Relaxed structures: Li2CdI4

In Li2CdI4, every Cd atom was replaced by Mg, Ca or Zn. Each began in the structure of Li2CdI4, and the atoms and the lattice relaxed within its symmetry.

Li2CdI4 (Cmmm), relaxed in optB88-vdW (VASP):
{"group": "Cmmm", "cell": {"a": 8.487, "b": 12.067, "c": 4.266}, "sites": [["Cd", "2c", 0, 0.5, 0.5], ["I", "4g", 0.2483, 0, 0], ["I", "4j", 0, 0.2493, 0.5], ["Li", "4e", 0.25, 0.25, 0]]}

Li2CdI4 (Cmmm), relaxed in r2SCAN+D3(BJ) (our DFT code):
{"group": "Cmmm", "cell": {"a": 8.449, "b": 11.996, "c": 4.234}, "sites": [["Cd", "2c", 0, 0.5, 0.5], ["I", "4g", 0.2497, 0.5, 0], ["I", "4j", 0, 0.2505, 0.5], ["Li", "4e", 0.25, 0.25, 0]]}

Li2MgI4 (Cmmm), relaxed in optB88-vdW (VASP):
{"group": "Cmmm", "cell": {"a": 8.457, "b": 11.947, "c": 4.203}, "sites": [["I", "4g", 0.244, 0.5, 0], ["I", "4j", 0, 0.2543, 0.5], ["Li", "4e", 0.25, 0.25, 0], ["Mg", "2c", 0, 0.5, 0.5]]}

Li2MgI4 (Cmmm), relaxed in r2SCAN+D3(BJ) (our DFT code):
{"group": "Cmmm", "cell": {"a": 8.422, "b": 11.886, "c": 4.179}, "sites": [["I", "4g", 0.2433, 0.5, 0], ["I", "4j", 0, 0.2546, 0.5], ["Li", "4e", 0.25, 0.25, 0], ["Mg", "2c", 0, 0.5, 0.5]]}

Li2CaI4 (Cmmm), relaxed in PBEsol (our DFT code):
{"group": "Cmmm", "cell": {"a": 8.483, "b": 12.076, "c": 4.303}, "sites": [["Ca", "2c", 0, 0.5, 0.5], ["I", "4g", 0.2419, 0, 0], ["I", "4j", 0, 0.2456, 0.5], ["Li", "4e", 0.25, 0.25, 0]]}

Li2CaI4 (Cmmm), relaxed in optB88-vdW (VASP):
{"group": "Cmmm", "cell": {"a": 8.572, "b": 12.217, "c": 4.352}, "sites": [["Ca", "2c", 0, 0.5, 0.5], ["I", "4g", 0.2424, 0, 0], ["I", "4j", 0, 0.2461, 0.5], ["Li", "4e", 0.25, 0.25, 0]]}

Li2CaI4 (Cmmm), relaxed in r2SCAN+D3(BJ) (our DFT code):
{"group": "Cmmm", "cell": {"a": 8.549, "b": 12.186, "c": 4.342}, "sites": [["Ca", "2c", 0, 0.5, 0.5], ["I", "4g", 0.2426, 0, 0], ["I", "4j", 0, 0.2462, 0.5], ["Li", "4e", 0.25, 0.25, 0]]}

Li2ZnI4 (Cmmm), relaxed in PBEsol (our DFT code):
{"group": "Cmmm", "cell": {"a": 8.357, "b": 11.695, "c": 4.078}, "sites": [["I", "4g", 0.2359, 0.5, 0], ["I", "4j", 0, 0.2575, 0.5], ["Li", "4e", 0.25, 0.25, 0], ["Zn", "2c", 0, 0.5, 0.5]]}

Li2ZnI4 (Cmmm), relaxed in optB88-vdW (VASP):
{"group": "Cmmm", "cell": {"a": 8.422, "b": 11.857, "c": 4.151}, "sites": [["I", "4g", 0.2398, 0.5, 0], ["I", "4j", 0, 0.2559, 0.5], ["Li", "4e", 0.25, 0.25, 0], ["Zn", "2c", 0, 0.5, 0.5]]}

Li2ZnI4 (Cmmm), relaxed in r2SCAN+D3(BJ) (our DFT code):
{"group": "Cmmm", "cell": {"a": 8.38, "b": 11.772, "c": 4.113}, "sites": [["I", "4g", 0.2375, 0.5, 0], ["I", "4j", 0, 0.2572, 0.5], ["Li", "4e", 0.25, 0.25, 0], ["Zn", "2c", 0, 0.5, 0.5]]}

Li2MgI4 (Cmmm), held on the lattice of Li2CdI4, relaxed in r2SCAN (our DFT code):
{"group": "Cmmm", "cell": {"a": 8.577, "b": 12.154, "c": 4.276}, "sites": [["I", "4g", 0.2382, 0.5, 0], ["I", "4j", 0, 0.2584, 0.5], ["Li", "4e", 0.25, 0.25, 0], ["Mg", "2c", 0, 0.5, 0.5]]}

Li2MgI4 (Cmmm), held on the lattice of Li2CdI4, relaxed in PBEsol (our DFT code):
{"group": "Cmmm", "cell": {"a": 8.394, "b": 11.9, "c": 4.202}, "sites": [["I", "4g", 0.2424, 0.5, 0], ["I", "4j", 0, 0.2555, 0.5], ["Li", "4e", 0.25, 0.25, 0], ["Mg", "2c", 0, 0.5, 0.5]]}

Li2MgI4 (Cmmm), held on the lattice of Li2CdI4, relaxed in optB88-vdW (VASP):
{"group": "Cmmm", "cell": {"a": 8.487, "b": 12.071, "c": 4.266}, "sites": [["I", "4g", 0.2424, 0.5, 0], ["I", "4j", 0, 0.2562, 0.5], ["Li", "4e", 0.25, 0.25, 0], ["Mg", "2c", 0, 0.5, 0.5]]}

Li2MgI4 (Cmmm), held on the lattice of Li2CdI4, relaxed in r2SCAN+D3(BJ) (our DFT code):
{"group": "Cmmm", "cell": {"a": 8.451, "b": 11.993, "c": 4.235}, "sites": [["I", "4g", 0.2418, 0.5, 0], ["I", "4j", 0, 0.2562, 0.5], ["Li", "4e", 0.25, 0.25, 0], ["Mg", "2c", 0, 0.5, 0.5]]}
